Relaxed structures from a DFT study of a neutral Si atom on Ga's site in clean GaN(000-1)-2×2 with Ga adatoms

They can include metastable forms and reference structures, such as a clean host or a free molecule. Learned potentials proposed many of the starting structures, and made any amorphous part.

A slab (Ga62H18N63Si, net moment 1 μB), relaxed in r2SCAN+rVV10 with the first 45 atoms held:
144
Lattice="11.0051 0 0 -5.5026 9.5307 0 0 0 27.5" pbc="T T F"
H 3.243 0.852 6
H 8.646 2.382 6
H -0.883 3.12 6
H -2.26 4.028 6
H 3.143 5.559 6
H 4.619 6.297 6
H 3.243 7.205 6
H -2.359 8.736 6
H -0.883 9.474 6
N 3.668 0 6.337
N -1.834 3.177 6.337
N 3.668 6.354 6.337
H 9.171 0 6.707
H 0.917 1.588 6.707
H 6.42 1.588 6.707
H 3.668 3.177 6.707
H 0.917 4.765 6.707
H 6.42 4.765 6.707
H -1.834 6.354 6.707
H -4.585 7.942 6.707
H 0.917 7.942 6.707
Ga 3.668 0 8.277
Ga 9.171 0 8.277
Ga 0.917 1.588 8.277
Ga 6.42 1.588 8.277
Ga -1.834 3.177 8.277
Ga 3.668 3.177 8.277
Ga 0.917 4.765 8.277
Ga 6.42 4.765 8.277
Ga -1.834 6.354 8.277
Ga 3.668 6.354 8.277
Ga -4.585 7.942 8.277
Ga 0.917 7.942 8.277
N 1.834 0 8.915
N 7.337 0 8.915
N -0.917 1.588 8.915
N 4.586 1.588 8.915
N 1.834 3.177 8.915
N 7.337 3.177 8.915
N -0.917 4.765 8.915
N 4.585 4.765 8.915
N -3.668 6.354 8.915
N 1.834 6.354 8.915
N -0.917 7.942 8.915
N 4.585 7.942 8.915
Ga 7.338 0.002 10.849
Ga 1.835 3.178 10.848
Ga -3.668 6.355 10.849
Ga 4.585 1.585 10.869
Ga 10.085 1.591 10.861
Ga 7.34 3.175 10.861
Ga -0.919 4.763 10.869
Ga 4.583 4.768 10.86
Ga 1.838 6.353 10.86
Ga -0.92 7.944 10.861
Ga 4.585 7.941 10.869
Ga -3.665 9.529 10.861
N 9.17 0.004 11.509
N 0.916 1.587 11.496
N 6.423 1.589 11.508
N 3.668 3.179 11.506
N 9.169 3.173 11.514
N 0.92 4.766 11.506
N 6.42 4.764 11.496
N -1.836 6.357 11.508
N 3.667 6.351 11.512
N -4.582 7.943 11.508
N 0.916 7.942 11.496
N -1.836 9.527 11.514
Ga 0.917 1.588 13.433
Ga 6.42 4.765 13.433
Ga 0.917 7.942 13.433
Ga 9.168 0.008 13.454
Ga 6.428 1.587 13.454
Ga 3.666 3.181 13.451
Ga 9.166 3.171 13.459
Ga 0.922 4.765 13.451
Ga 3.666 6.349 13.456
Ga -1.839 6.36 13.454
Ga -4.578 7.944 13.454
Ga -1.837 9.523 13.459
N 1.828 0.013 14.11
N -0.902 1.589 14.11
N 4.587 1.587 14.057
N 1.828 3.166 14.101
N 7.328 3.189 14.11
N -0.919 4.766 14.057
N 4.599 4.765 14.102
N 7.328 6.342 14.109
N 1.827 6.365 14.102
N -0.902 7.94 14.11
N 4.587 7.945 14.057
N 1.828 9.518 14.109
Ga 4.588 1.584 15.98
Ga -0.922 4.766 15.98
Ga 4.588 7.947 15.98
Ga 1.823 0.028 16.065
Ga -0.887 1.593 16.065
Ga 1.822 3.156 16.052
Ga 7.318 3.2 16.065
Ga 4.61 4.765 16.053
Ga 7.318 6.33 16.064
Ga 1.822 6.375 16.053
Ga -0.887 7.938 16.065
Ga 1.823 9.503 16.064
N 9.175 0.002 16.622
N 6.419 1.583 16.622
N 3.671 3.171 16.609
N 9.167 3.18 16.622
N 0.911 4.765 16.609
N -1.838 6.351 16.622
N 3.672 6.36 16.609
N -4.586 7.947 16.622
N -1.83 9.529 16.622
N 0.923 1.599 16.871
N 6.408 4.766 16.871
N 0.923 7.932 16.871
Ga 3.738 0.097 18.543
Ga 6.3 1.576 18.543
Ga 3.732 3.066 18.522
Ga -1.785 3.286 18.543
Ga 0.789 4.765 18.522
Ga -1.785 6.244 18.543
Ga 3.732 6.465 18.522
Ga 6.3 7.954 18.543
Ga 3.738 9.433 18.543
Ga 0.937 1.623 18.96
Ga 6.38 4.765 18.96
Ga 0.937 7.908 18.96
N 4.585 1.589 19.225
N -0.917 4.765 19.225
N 4.585 7.942 19.225
N 7.403 0.093 19.313
N 9.974 1.6 19.313
N 7.384 3.073 19.313
N 1.94 3.36 19.339
N 4.374 4.765 19.339
N 1.94 6.17 19.339
N -3.621 6.458 19.313
N -1.031 7.931 19.313
N -3.602 9.438 19.313
Si 2.751 4.765 20.187
Ga 8.254 1.588 20.256
Ga -2.751 7.942 20.256

A slab (Ga62H18N63Si, net moment 1 μB), relaxed in r2SCAN+rVV10 with the first 45 atoms held:
144
Lattice="11.0051 0 0 -5.5026 9.5307 0 0 0 27.5" pbc="T T F"
H 3.243 0.852 6
H 8.646 2.382 6
H -0.883 3.12 6
H -2.26 4.028 6
H 3.143 5.559 6
H 4.619 6.297 6
H 3.243 7.205 6
H -2.359 8.736 6
H -0.883 9.474 6
N 3.668 0 6.337
N -1.834 3.177 6.337
N 3.668 6.354 6.337
H 9.171 0 6.707
H 0.917 1.588 6.707
H 6.42 1.588 6.707
H 3.668 3.177 6.707
H 0.917 4.765 6.707
H 6.42 4.765 6.707
H -1.834 6.354 6.707
H -4.585 7.942 6.707
H 0.917 7.942 6.707
Ga 3.668 0 8.277
Ga 9.171 0 8.277
Ga 0.917 1.588 8.277
Ga 6.42 1.588 8.277
Ga -1.834 3.177 8.277
Ga 3.668 3.177 8.277
Ga 0.917 4.765 8.277
Ga 6.42 4.765 8.277
Ga -1.834 6.354 8.277
Ga 3.668 6.354 8.277
Ga -4.585 7.942 8.277
Ga 0.917 7.942 8.277
N 1.834 0 8.915
N 7.337 0 8.915
N -0.917 1.588 8.915
N 4.586 1.588 8.915
N 1.834 3.177 8.915
N 7.337 3.177 8.915
N -0.917 4.765 8.915
N 4.585 4.765 8.915
N -3.668 6.354 8.915
N 1.834 6.354 8.915
N -0.917 7.942 8.915
N 4.585 7.942 8.915
Ga 7.335 0.002 10.847
Ga 1.835 3.179 10.848
Ga -3.666 6.353 10.847
Ga 1.84 0 10.861
Ga -0.92 1.593 10.861
Ga 4.583 1.588 10.869
Ga 7.341 3.176 10.861
Ga -0.917 4.763 10.869
Ga 4.581 4.766 10.861
Ga 1.836 6.35 10.861
Ga -0.92 7.945 10.861
Ga 4.583 7.938 10.868
N 9.169 0.005 11.5
N 0.917 1.589 11.498
N 6.421 1.591 11.508
N 3.664 3.179 11.513
N 9.17 3.176 11.516
N 0.921 4.763 11.513
N 6.418 4.764 11.495
N 3.665 6.348 11.512
N -1.833 6.356 11.508
N -4.58 7.943 11.5
N 0.916 7.941 11.495
N -1.834 9.529 11.516
Ga 9.163 0.007 13.441
Ga 0.92 1.594 13.435
Ga 6.419 4.763 13.432
Ga -4.575 7.939 13.441
Ga 0.916 7.94 13.432
Ga 3.671 0.001 13.463
Ga 6.423 1.593 13.453
Ga -1.835 3.18 13.462
Ga 3.659 3.181 13.462
Ga 0.925 4.76 13.462
Ga 3.66 6.339 13.457
Ga -1.832 6.359 13.453
N 4.585 7.941 14.027
N 1.826 0.012 14.098
N -0.903 1.587 14.098
N 4.587 1.596 14.073
N 1.825 3.16 14.139
N 7.332 3.189 14.108
N -0.911 4.77 14.073
N 4.6 4.759 14.109
N 7.334 6.34 14.098
N 1.822 6.363 14.109
N -0.905 7.944 14.108
N 1.824 9.521 14.098
Ga 4.581 7.934 15.938
Ga 1.826 0.003 16.038
Ga -0.91 1.582 16.038
Ga 4.583 1.623 16.005
Ga -0.886 4.781 16.005
Ga 7.335 6.321 16.05
Ga 1.807 9.512 16.05
Ga 1.831 3.171 16.111
Ga 7.33 3.203 16.061
Ga 4.609 4.741 16.066
Ga 1.802 6.362 16.066
Ga -0.891 7.95 16.06
N 3.668 0.017 16.602
N 6.424 1.596 16.633
N -1.819 3.185 16.602
N -1.829 6.361 16.632
N 3.668 6.352 16.567
N 6.41 7.931 16.58
N 3.664 9.516 16.58
N 3.668 3.182 16.687
N 0.922 4.767 16.687
N 0.89 1.542 16.889
N 6.428 4.768 16.858
N 0.915 7.95 16.858
Ga 3.738 0.178 18.507
Ga -1.714 3.327 18.507
Ga 3.71 6.426 18.461
Ga 6.27 7.942 18.485
Ga 3.743 9.401 18.485
Ga 6.31 1.627 18.561
Ga -1.746 6.278 18.561
Ga 3.622 3.114 18.685
Ga 0.887 4.694 18.685
Si 0.912 1.579 18.751
Ga 6.416 4.785 18.934
Ga 0.936 7.949 18.934
N 1.8 0.022 19.168
N -0.881 1.57 19.168
N 4.599 1.628 19.247
N 1.744 3.02 19.165
N -0.889 4.797 19.247
N 4.566 7.909 19.194
N 7.447 0.135 19.29
N 7.469 3.086 19.295
N 4.461 4.801 19.322
N 1.927 6.264 19.322
N -3.607 6.517 19.29
N -1.062 8.011 19.295
Ga 8.367 1.601 20.187
Ga -2.797 8.046 20.189
Ga 3.069 5.315 20.678

A slab (Ga62H18N63Si, net moment 1 μB), relaxed in r2SCAN+rVV10 with the first 45 atoms held:
144
Lattice="11.0051 0 0 -5.5026 9.5307 0 0 0 27.5" pbc="T T F"
H 3.243 0.852 6
H 8.646 2.382 6
H -0.883 3.12 6
H -2.26 4.028 6
H 3.143 5.559 6
H 4.619 6.297 6
H 3.243 7.205 6
H -2.359 8.736 6
H -0.883 9.474 6
N 3.668 0 6.337
N -1.834 3.177 6.337
N 3.668 6.354 6.337
H 9.171 0 6.707
H 0.917 1.588 6.707
H 6.42 1.588 6.707
H 3.668 3.177 6.707
H 0.917 4.765 6.707
H 6.42 4.765 6.707
H -1.834 6.354 6.707
H -4.585 7.942 6.707
H 0.917 7.942 6.707
Ga 3.668 0 8.277
Ga 9.171 0 8.277
Ga 0.917 1.588 8.277
Ga 6.42 1.588 8.277
Ga -1.834 3.177 8.277
Ga 3.668 3.177 8.277
Ga 0.917 4.765 8.277
Ga 6.42 4.765 8.277
Ga -1.834 6.354 8.277
Ga 3.668 6.354 8.277
Ga -4.585 7.942 8.277
Ga 0.917 7.942 8.277
N 1.834 0 8.915
N 7.337 0 8.915
N -0.917 1.588 8.915
N 4.586 1.588 8.915
N 1.834 3.177 8.915
N 7.337 3.177 8.915
N -0.917 4.765 8.915
N 4.585 4.765 8.915
N -3.668 6.354 8.915
N 1.834 6.354 8.915
N -0.917 7.942 8.915
N 4.585 7.942 8.915
Ga 7.336 0.002 10.849
Ga 1.834 3.178 10.848
Ga -3.668 6.355 10.849
Ga 1.839 0 10.862
Ga 4.584 1.586 10.867
Ga 10.086 1.59 10.861
Ga 7.339 3.175 10.862
Ga -0.917 4.763 10.868
Ga 4.583 4.768 10.86
Ga 1.838 6.351 10.863
Ga -0.92 7.946 10.861
Ga 4.584 7.939 10.868
N 3.668 0 11.517
N 9.169 0.003 11.505
N 0.917 1.589 11.498
N 6.419 1.589 11.511
N 3.668 3.18 11.507
N 9.169 3.174 11.509
N 0.921 4.764 11.51
N 6.417 4.764 11.498
N 3.668 6.349 11.516
N -1.834 6.357 11.505
N -4.582 7.943 11.504
N 0.917 7.941 11.494
Ga 9.166 0.004 13.449
Ga 0.919 1.589 13.437
Ga 3.665 3.183 13.448
Ga 6.418 4.764 13.437
Ga -1.835 6.36 13.449
Ga -4.58 7.941 13.448
Ga 0.916 7.943 13.432
Ga 6.422 1.589 13.457
Ga 9.17 3.171 13.453
Ga 0.926 4.765 13.457
Ga 3.664 6.345 13.463
Ga -1.836 9.529 13.462
N 1.828 0.008 14.098
N -0.905 1.587 14.099
N 4.58 1.599 14.083
N 1.838 3.164 14.119
N 7.332 3.186 14.098
N -0.916 4.766 14.056
N 4.595 4.755 14.12
N 7.332 6.343 14.097
N 1.826 6.367 14.1
N -0.905 7.944 14.105
N 4.586 7.942 14.056
N 1.826 9.521 14.103
Ga 1.817 0.015 16.045
Ga -0.896 1.581 16.05
Ga 4.579 1.601 16.009
Ga 7.332 3.199 16.045
Ga -0.909 4.767 15.983
Ga 7.332 6.332 16.049
Ga 4.58 7.936 15.983
Ga 1.814 3.157 16.071
Ga 4.613 4.773 16.072
Ga 1.819 6.38 16.053
Ga -0.888 7.946 16.059
Ga 1.816 9.507 16.058
N 3.666 0.007 16.616
N 6.415 1.594 16.617
N -1.829 3.177 16.61
N 0.918 4.769 16.611
N -1.828 6.354 16.62
N 3.665 6.355 16.611
N 6.417 7.937 16.611
N 3.665 9.525 16.62
N 3.662 3.188 16.747
N 0.913 1.578 16.828
N 6.431 4.763 16.828
N 0.915 7.946 16.849
Ga 3.699 0.132 18.532
Ga 6.29 1.627 18.532
Si 3.683 3.151 18.54
Ga -1.751 3.283 18.528
Ga 0.872 4.766 18.547
Ga -1.748 6.242 18.541
Ga 3.69 6.393 18.546
Ga 6.287 7.924 18.529
Ga 3.722 9.4 18.541
Ga 0.942 1.593 18.892
Ga 6.404 4.746 18.892
Ga 0.931 7.919 18.943
N 4.493 1.749 19.061
N 2.027 3.25 19.179
N 4.425 4.635 19.179
N -0.866 4.755 19.209
N 4.569 7.892 19.209
N 7.363 0.127 19.301
N 9.985 1.577 19.288
N 7.408 3.077 19.296
N 1.899 6.241 19.308
N -3.607 6.437 19.289
N -1.04 7.983 19.301
N -3.618 9.419 19.296
Ga 8.27 1.592 20.229
Ga -2.763 7.93 20.229
Ga 2.746 4.774 20.507

A slab (Ga62H18N63Si, net moment 1 μB), relaxed in r2SCAN+rVV10 with the first 45 atoms held:
144
Lattice="11.0051 0 0 -5.5026 9.5307 0 0 0 27.5" pbc="T T F"
H 3.243 0.852 6
H 8.646 2.382 6
H -0.883 3.12 6
H -2.26 4.028 6
H 3.143 5.559 6
H 4.619 6.297 6
H 3.243 7.205 6
H -2.359 8.736 6
H -0.883 9.474 6
N 3.668 0 6.337
N -1.834 3.177 6.337
N 3.668 6.354 6.337
H 9.171 0 6.707
H 0.917 1.588 6.707
H 6.42 1.588 6.707
H 3.668 3.177 6.707
H 0.917 4.765 6.707
H 6.42 4.765 6.707
H -1.834 6.354 6.707
H -4.585 7.942 6.707
H 0.917 7.942 6.707
Ga 3.668 0 8.277
Ga 9.171 0 8.277
Ga 0.917 1.588 8.277
Ga 6.42 1.588 8.277
Ga -1.834 3.177 8.277
Ga 3.668 3.177 8.277
Ga 0.917 4.765 8.277
Ga 6.42 4.765 8.277
Ga -1.834 6.354 8.277
Ga 3.668 6.354 8.277
Ga -4.585 7.942 8.277
Ga 0.917 7.942 8.277
N 1.834 0 8.915
N 7.337 0 8.915
N -0.917 1.588 8.915
N 4.586 1.588 8.915
N 1.834 3.177 8.915
N 7.337 3.177 8.915
N -0.917 4.765 8.915
N 4.585 4.765 8.915
N -3.668 6.354 8.915
N 1.834 6.354 8.915
N -0.917 7.942 8.915
N 4.585 7.942 8.915
Ga 7.337 0.001 10.847
Ga 1.835 3.179 10.845
Ga -3.667 6.354 10.847
Ga 1.838 0.001 10.863
Ga -0.918 1.593 10.863
Ga 4.583 1.587 10.869
Ga 7.338 3.176 10.859
Ga -0.917 4.762 10.869
Ga 4.58 4.768 10.863
Ga 1.839 6.35 10.863
Ga -0.918 7.942 10.859
Ga 4.584 7.94 10.866
N 9.171 0.003 11.499
N 0.923 1.598 11.511
N 6.42 1.589 11.505
N 3.657 3.18 11.524
N 9.168 3.176 11.505
N 0.925 4.757 11.524
N 6.416 4.765 11.493
N -1.833 6.354 11.505
N 3.667 6.351 11.513
N -4.583 7.944 11.499
N 0.918 7.938 11.493
N -1.833 9.528 11.505
Ga 9.166 0.003 13.444
Ga 0.915 1.584 13.447
Ga 9.163 3.175 13.446
Ga 6.417 4.767 13.432
Ga -4.58 7.94 13.444
Ga 0.919 7.941 13.432
Ga -1.832 9.523 13.446
Ga 6.425 1.588 13.452
Ga 3.671 3.184 13.468
Ga 0.921 4.771 13.468
Ga -1.837 6.358 13.452
Ga 3.666 6.35 13.458
N 1.832 0.008 14.079
N -0.909 1.591 14.079
N 4.581 1.59 14.06
N 7.329 3.189 14.09
N -0.913 4.762 14.06
N 4.594 4.763 14.106
N 7.33 6.343 14.095
N 1.828 6.36 14.106
N -0.903 7.942 14.09
N 4.587 7.944 14.052
N 1.828 9.52 14.095
N 1.827 3.165 14.238
Ga 1.833 0.045 16.026
Ga -0.878 1.61 16.026
Ga 4.557 1.594 15.989
Si 1.826 3.163 16.04
Ga 7.318 3.206 16.043
Ga -0.898 4.744 15.989
Ga -0.883 7.941 16.043
Ga 4.587 7.945 15.983
Ga 4.588 4.772 16.064
Ga 7.325 6.334 16.051
Ga 1.839 6.36 16.064
Ga 1.822 9.511 16.051
N 9.191 0.022 16.601
N 6.397 1.599 16.596
N 3.512 3.181 16.571
N 9.167 3.174 16.6
N 0.998 4.632 16.571
N -1.814 6.34 16.596
N 3.675 6.365 16.616
N -4.576 7.971 16.601
N -1.835 9.526 16.6
N 0.997 1.727 16.697
N 6.404 4.761 16.826
N 0.921 7.927 16.826
Ga 3.724 0.115 18.523
Ga 6.295 1.604 18.523
Ga -1.763 3.283 18.523
Ga -1.758 6.254 18.523
Ga 6.291 7.946 18.526
Ga 3.735 9.421 18.526
Ga 3.67 3.127 18.583
Ga 0.873 4.742 18.583
Ga 3.706 6.419 18.572
Ga 6.386 4.767 18.94
Ga 0.935 7.913 18.94
Ga 0.941 1.631 19.081
N 4.57 1.618 19.155
N -0.884 4.767 19.155
N 4.58 7.934 19.201
N 7.395 0.111 19.275
N 9.984 1.588 19.288
N 7.408 3.079 19.285
N 4.465 4.764 19.276
N 1.893 6.248 19.276
N -3.601 6.46 19.275
N -1.038 7.955 19.285
N -3.617 9.44 19.288
N 1.893 3.278 19.354
Ga 8.253 1.588 20.22
Ga -2.751 7.941 20.22
Ga 2.771 4.8 20.539

A slab (Ga62H18N63Si, net moment 1 μB), relaxed in r2SCAN+rVV10 with the first 45 atoms held:
144
Lattice="11.0051 0 0 -5.5026 9.5307 0 0 0 27.5" pbc="T T F"
H 3.243 0.852 6
H 8.646 2.382 6
H -0.883 3.12 6
H -2.26 4.028 6
H 3.143 5.559 6
H 4.619 6.297 6
H 3.243 7.205 6
H -2.359 8.736 6
H -0.883 9.474 6
N 3.668 0 6.337
N -1.834 3.177 6.337
N 3.668 6.354 6.337
H 9.171 0 6.707
H 0.917 1.588 6.707
H 6.42 1.588 6.707
H 3.668 3.177 6.707
H 0.917 4.765 6.707
H 6.42 4.765 6.707
H -1.834 6.354 6.707
H -4.585 7.942 6.707
H 0.917 7.942 6.707
Ga 3.668 0 8.277
Ga 9.171 0 8.277
Ga 0.917 1.588 8.277
Ga 6.42 1.588 8.277
Ga -1.834 3.177 8.277
Ga 3.668 3.177 8.277
Ga 0.917 4.765 8.277
Ga 6.42 4.765 8.277
Ga -1.834 6.354 8.277
Ga 3.668 6.354 8.277
Ga -4.585 7.942 8.277
Ga 0.917 7.942 8.277
N 1.834 0 8.915
N 7.337 0 8.915
N -0.917 1.588 8.915
N 4.586 1.588 8.915
N 1.834 3.177 8.915
N 7.337 3.177 8.915
N -0.917 4.765 8.915
N 4.585 4.765 8.915
N -3.668 6.354 8.915
N 1.834 6.354 8.915
N -0.917 7.942 8.915
N 4.585 7.942 8.915
Ga -3.667 6.356 10.847
Ga 1.839 0 10.862
Ga 7.335 0.001 10.85
Ga 4.583 1.587 10.862
Ga 10.083 1.59 10.859
Ga 1.836 3.177 10.851
Ga 7.338 3.175 10.862
Ga -0.917 4.763 10.867
Ga 4.582 4.765 10.863
Ga 1.839 6.35 10.86
Ga -0.919 7.946 10.862
Ga 4.584 7.939 10.867
N 3.673 0.008 11.529
N 9.168 0.002 11.503
N 0.916 1.588 11.49
N 6.41 1.589 11.523
N 3.673 3.17 11.526
N 9.167 3.174 11.508
N 0.921 4.764 11.505
N 6.419 4.765 11.49
N 3.668 6.348 11.511
N -1.833 6.359 11.502
N -4.582 7.945 11.502
N 0.917 7.94 11.49
Ga 9.169 0.003 13.448
Ga 0.914 1.591 13.425
Ga 6.419 4.769 13.425
Ga -1.836 6.357 13.448
Ga -4.582 7.942 13.448
Ga 0.92 7.936 13.425
Ga 6.431 1.589 13.464
Ga 3.661 3.19 13.47
Ga 9.169 3.173 13.454
Ga 0.924 4.765 13.454
Ga 3.665 6.348 13.459
Ga -1.84 9.521 13.47
N 1.83 0.013 14.092
N -0.906 1.587 14.088
N 1.83 3.162 14.099
N 7.326 3.187 14.092
N -0.917 4.766 14.056
N 4.601 4.761 14.1
N 7.332 6.344 14.087
N 1.827 6.364 14.096
N -0.903 7.946 14.092
N 4.585 7.942 14.056
N 1.823 9.521 14.091
N 4.585 1.589 14.204
Ga 1.82 0.046 16.041
Ga -0.895 1.585 16.042
Si 4.58 1.598 15.977
Ga 7.304 3.212 16.041
Ga -0.903 4.765 15.989
Ga 7.328 6.333 16.041
Ga 4.579 7.93 15.989
Ga -0.87 7.958 16.041
Ga 1.797 9.498 16.04
Ga 1.827 3.135 16.058
Ga 4.626 4.75 16.059
Ga 1.827 6.366 16.059
N 3.745 0.138 16.545
N 6.262 1.591 16.545
N 9.145 0.005 16.593
N 3.746 3.041 16.558
N 9.149 3.169 16.593
N 0.935 4.747 16.61
N 3.675 6.329 16.61
N -1.826 6.379 16.593
N -4.567 7.957 16.593
N 0.909 1.582 16.825
N 6.429 4.769 16.825
N 0.916 7.944 16.825
Ga 3.736 0.129 18.527
Ga 6.275 1.594 18.527
Ga -1.766 3.283 18.518
Ga -1.764 6.247 18.518
Ga 6.293 7.935 18.518
Ga 3.725 9.416 18.518
Ga 3.711 3.102 18.587
Ga 0.855 4.764 18.57
Ga 3.7 6.406 18.57
Ga 0.93 1.615 18.94
Ga 6.389 4.767 18.94
Ga 0.935 7.912 18.94
N 4.58 1.598 19.232
N -0.902 4.765 19.178
N 4.578 7.928 19.178
N 7.385 0.111 19.253
N 9.968 1.582 19.279
N 7.394 3.07 19.253
N 1.9 3.272 19.267
N 4.47 4.755 19.267
N 1.892 6.254 19.292
N -3.603 6.454 19.279
N -1.037 7.956 19.252
N -3.604 9.427 19.252
Ga 8.251 1.588 20.201
Ga -2.75 7.944 20.201
Ga 2.75 4.765 20.514

A slab (Ga62H18N63Si, net moment 1 μB), relaxed in r2SCAN+rVV10 with the first 45 atoms held:
144
Lattice="11.0051 0 0 -5.5026 9.5307 0 0 0 27.5" pbc="T T F"
H 3.243 0.852 6
H 8.646 2.382 6
H -0.883 3.12 6
H -2.26 4.028 6
H 3.143 5.559 6
H 4.619 6.297 6
H 3.243 7.205 6
H -2.359 8.736 6
H -0.883 9.474 6
N 3.668 0 6.337
N -1.834 3.177 6.337
N 3.668 6.354 6.337
H 9.171 0 6.707
H 0.917 1.588 6.707
H 6.42 1.588 6.707
H 3.668 3.177 6.707
H 0.917 4.765 6.707
H 6.42 4.765 6.707
H -1.834 6.354 6.707
H -4.585 7.942 6.707
H 0.917 7.942 6.707
Ga 3.668 0 8.277
Ga 9.171 0 8.277
Ga 0.917 1.588 8.277
Ga 6.42 1.588 8.277
Ga -1.834 3.177 8.277
Ga 3.668 3.177 8.277
Ga 0.917 4.765 8.277
Ga 6.42 4.765 8.277
Ga -1.834 6.354 8.277
Ga 3.668 6.354 8.277
Ga -4.585 7.942 8.277
Ga 0.917 7.942 8.277
N 1.834 0 8.915
N 7.337 0 8.915
N -0.917 1.588 8.915
N 4.586 1.588 8.915
N 1.834 3.177 8.915
N 7.337 3.177 8.915
N -0.917 4.765 8.915
N 4.585 4.765 8.915
N -3.668 6.354 8.915
N 1.834 6.354 8.915
N -0.917 7.942 8.915
N 4.585 7.942 8.915
Ga 7.336 0.001 10.847
Ga -3.667 6.353 10.847
Ga 4.589 1.588 10.863
Ga 10.077 1.591 10.867
Ga 1.84 3.187 10.856
Ga 7.338 3.177 10.86
Ga -0.92 4.768 10.863
Ga 4.584 4.769 10.86
Ga 1.839 6.354 10.86
Ga -0.918 7.944 10.86
Ga 4.581 7.935 10.863
Ga -3.661 9.523 10.867
N 3.664 0.001 11.5
N 9.175 0.004 11.494
N 6.423 1.59 11.495
N -1.831 3.174 11.5
N 3.665 3.177 11.497
N 0.919 4.762 11.497
N 6.419 4.765 11.488
N -1.835 6.358 11.495
N 3.666 6.35 11.504
N -4.584 7.948 11.494
N 0.917 7.942 11.488
N 0.917 1.588 11.635
Ga 3.665 0.016 13.443
Si 0.918 1.591 13.426
Ga 6.433 1.589 13.445
Ga -1.818 3.182 13.443
Ga 3.663 3.164 13.444
Ga 0.909 4.755 13.444
Ga 6.417 4.766 13.431
Ga -1.84 6.366 13.445
Ga 0.919 7.94 13.431
Ga 6.408 7.953 13.438
Ga 3.684 9.526 13.438
Ga 3.66 6.34 13.456
N 1.751 0.143 14.023
N -0.752 1.588 14.024
N 4.591 1.59 14.042
N 1.751 3.034 14.028
N -0.919 4.771 14.042
N 4.583 7.938 14.042
N 7.355 3.182 14.075
N 4.582 4.748 14.083
N 1.82 6.342 14.083
N 7.324 6.367 14.073
N -0.921 7.96 14.075
N 1.852 9.527 14.073
Ga 4.582 1.6 15.986
Ga 7.326 3.203 16.044
Ga -0.905 4.769 15.986
Ga 7.324 6.33 16.043
Ga -0.889 7.946 16.044
Ga 4.578 7.929 15.986
Ga 1.819 9.508 16.043
Ga 1.806 0.044 16.051
Ga -0.865 1.586 16.051
Ga 1.812 3.139 16.072
Ga 4.606 4.764 16.064
Ga 1.823 6.371 16.064
N 3.654 0.004 16.565
N 9.177 0.009 16.565
N 6.42 1.591 16.58
N -1.824 3.167 16.565
N 3.656 3.175 16.583
N 0.921 4.753 16.583
N -1.832 6.356 16.58
N 3.669 6.354 16.598
N -4.581 7.952 16.565
N 0.914 1.583 16.829
N 6.427 4.766 16.804
N 0.914 7.949 16.805
Ga 3.721 0.113 18.506
Ga 6.292 1.595 18.511
Ga -1.763 3.279 18.506
Ga -1.765 6.247 18.512
Ga 6.296 7.94 18.507
Ga 3.728 9.422 18.506
Ga 3.695 3.124 18.563
Ga 0.858 4.762 18.563
Ga 3.7 6.408 18.566
Ga 6.386 4.766 18.942
Ga 0.934 7.914 18.942
Ga 0.934 1.617 18.968
N 4.574 1.601 19.158
N -0.9 4.762 19.158
N 4.58 7.932 19.157
N 7.394 0.106 19.261
N 9.969 1.583 19.268
N 7.403 3.076 19.261
N 1.892 3.276 19.286
N 4.47 4.764 19.276
N 1.89 6.253 19.277
N -3.605 6.456 19.261
N -1.038 7.949 19.261
N -3.614 9.425 19.269
Ga 8.253 1.589 20.2
Ga -2.751 7.942 20.201
Ga 2.751 4.767 20.516
